Relaxed point defects in CdZn4Te5 (I-4)

Each is one defect in a periodic cell, named by the atoms that it adds and removes. Nearby atoms may have rearranged, and its site needn't be the most stable one. Unless it was free, the lattice is the bulk crystal's, which may come from another functional.

One Te vacancy (Cd6Te29Zn24), relaxed in r2SCANh:
59
Lattice="4.8952 4.8952 9.3017 -4.8952 -4.8952 9.3017 9.7903 -9.7903 0" pbc="T T T"
Te 5.892 -6.949 1.438
Te 3.827 -2.846 1.425
Zn 2.648 -0.695 2.66
Zn 6.781 -8.886 3.044
Cd 4.866 -4.884 3.07
Te 1.022 -2.001 4.47
Te 4.685 0.051 4.498
Te 8.69 -7.807 4.597
Te 2.845 -5.962 4.714
Te 6.908 -3.861 4.722
Zn 1.919 -3.899 6.1
Zn 5.756 -1.873 6.082
Zn 5.769 -11.805 6.245
Zn 3.91 -7.893 6.199
Zn 7.842 -5.852 6.232
Cd 0.011 -0.066 6.225
Zn 3.953 1.904 6.259
Te 3.83 -2.86 7.612
Te 5.909 -6.951 7.666
Te 0.009 -4.961 7.679
Te 9.803 -4.892 7.737
Te 2.05 -8.813 7.834
Te 7.669 -1.064 7.766
Te 2.023 1.038 7.844
Te 7.703 -10.868 7.861
Zn -0.664 -2.881 9.031
Zn 2.969 -10.889 9.243
Zn 6.819 0.967 9.237
Zn 6.865 -8.797 9.336
Zn 0.977 -6.892 9.32
Zn 10.86 -6.76 9.326
Cd 4.872 -4.882 9.292
Zn 8.779 -2.964 9.275
Zn 2.991 -0.968 9.289
Cd -4.021 -4.863 10.05
Te 8.804 -7.709 10.741
Te 4.871 -9.787 10.821
Te 1.037 -2.046 10.77
Te 4.887 0.01 10.839
Te 2.85 -5.948 10.942
Te 12.794 -5.857 10.875
Te 6.915 -3.863 10.93
Cd 9.779 -9.753 12.383
Zn 3.929 -7.854 12.448
Zn 7.848 -5.864 12.415
Zn 1.874 -3.975 12.437
Zn 5.826 -1.929 12.396
Zn 3.861 1.96 12.399
Zn 5.648 -11.374 12.709
Te 5.967 -6.973 13.904
Te 3.827 -2.89 13.851
Te 7.779 -10.843 14.046
Te 9.791 -4.939 13.963
Te 2.026 1.012 14.041
Cd 4.872 -4.922 15.514
Zn 2.879 -1.037 15.507
Zn 6.94 -8.816 15.614
Te 0.975 -1.951 17.059
Te 8.924 -7.977 17.176
